Relaxed structures from a DFT study of Ga on Si's site in NiSi (Pnma)

They can include metastable forms and reference structures, such as a clean host or a free molecule. Learned potentials proposed many of the starting structures, and made any amorphous part.

A periodic cell (GaNi48Si47), relaxed in PBEsol:
96
Lattice="0 0 -11.022 0 -10.0772 -5.511 -10.1986 0 -5.511" pbc="T T T"
Ni -10.147 -9.239 -21.01
Si -9.288 -9.239 -18.812
Si -9.294 -5.88 -18.812
Ni -7.705 -7.555 -18.259
Ni -5.149 -7.568 -17.567
Si -6.76 -9.22 -17
Si -6.738 -5.88 -17.018
Si -8.565 -7.555 -16.052
Si -3.46 -7.558 -16.057
Si -8.561 -4.196 -16.058
Si -8.561 -0.843 -16.058
Ni -10.153 -9.237 -15.506
Ni -5.056 -9.219 -15.49
Ni -10.147 -5.878 -15.5
Ni -5.053 -5.883 -15.51
Ni -10.159 -2.519 -15.51
Ni -7.608 -9.236 -14.809
Ni -2.502 -9.236 -14.808
Ni -7.602 -5.873 -14.814
Ni -2.502 -5.875 -14.82
Ni -7.599 -2.519 -14.816
Si -6.017 -7.551 -14.253
Si -0.913 -7.557 -14.26
Si -6.008 -4.201 -14.255
Si -6.009 -0.839 -14.255
Si -9.295 -9.237 -13.301
Si -4.192 -9.23 -13.3
Si -9.288 -5.877 -13.301
Si -4.188 -5.873 -13.31
Si -9.287 -2.52 -13.307
Ga -4.175 -2.52 -13.246
Ni -7.705 -7.562 -12.748
Ni -2.598 -7.556 -12.748
Ni -2.565 -4.251 -12.737
Ni -7.704 -4.202 -12.747
Ni -7.704 -0.837 -12.747
Ni -2.565 -0.788 -12.736
Ni -0.05 -7.562 -12.056
Ni -5.149 -7.548 -12.056
Ni -0.043 -4.198 -12.058
Ni -5.19 -4.277 -12.02
Ni -5.19 -0.763 -12.02
Si -6.738 -9.237 -11.506
Si -1.641 -9.242 -11.508
Si -6.76 -5.896 -11.49
Si -1.629 -5.892 -11.49
Si -6.724 -2.52 -11.519
Si -1.648 -2.52 -11.528
Si -3.47 -4.209 -10.558
Si -3.469 -0.83 -10.558
Si -8.566 -7.562 -10.541
Si -3.46 -7.558 -10.546
Si -8.561 -4.197 -10.546
Si -8.561 -0.842 -10.546
Ni -5.053 -9.233 -9.999
Ni -10.153 -5.879 -9.995
Ni -5.057 -5.898 -9.98
Ni -10.142 -2.52 -9.997
Ni -5.054 -2.52 -10.001
Ni -7.603 -9.243 -9.303
Ni -2.502 -9.241 -9.309
Ni -7.607 -5.881 -9.298
Ni -2.502 -5.88 -9.297
Ni -7.599 -2.52 -9.305
Ni -2.512 -2.52 -9.315
Si -6.012 -4.203 -8.757
Si -0.917 -4.195 -8.754
Si -6.012 -0.836 -8.756
Si -0.917 -0.844 -8.753
Si -6.017 -7.566 -8.742
Si -0.913 -7.559 -8.749
Si -4.188 -9.244 -7.799
Si -4.193 -5.886 -7.789
Si -9.283 -2.52 -7.791
Si -4.191 -2.52 -7.793
Ni -2.598 -7.56 -7.237
Ni -7.699 -4.204 -7.242
Ni -2.602 -4.2 -7.243
Ni -7.699 -0.836 -7.242
Ni -2.602 -0.839 -7.243
Ni -5.151 -4.204 -6.555
Ni -0.048 -4.198 -6.55
Ni -5.151 -0.835 -6.555
Ni -0.05 -7.554 -6.546
Ni -0.048 -0.842 -6.55
Si -1.629 -9.224 -5.979
Si -1.641 -5.874 -5.997
Si -6.744 -2.52 -6.007
Si -1.634 -2.52 -6.005
Si -3.472 -4.187 -5.032
Si -3.472 -0.853 -5.032
Ni -5.072 -2.52 -4.515
Ni -2.463 -2.52 -3.828
Si -0.908 -4.199 -3.243
Si -0.908 -0.841 -3.242
Ni -0.043 -0.841 -1.036
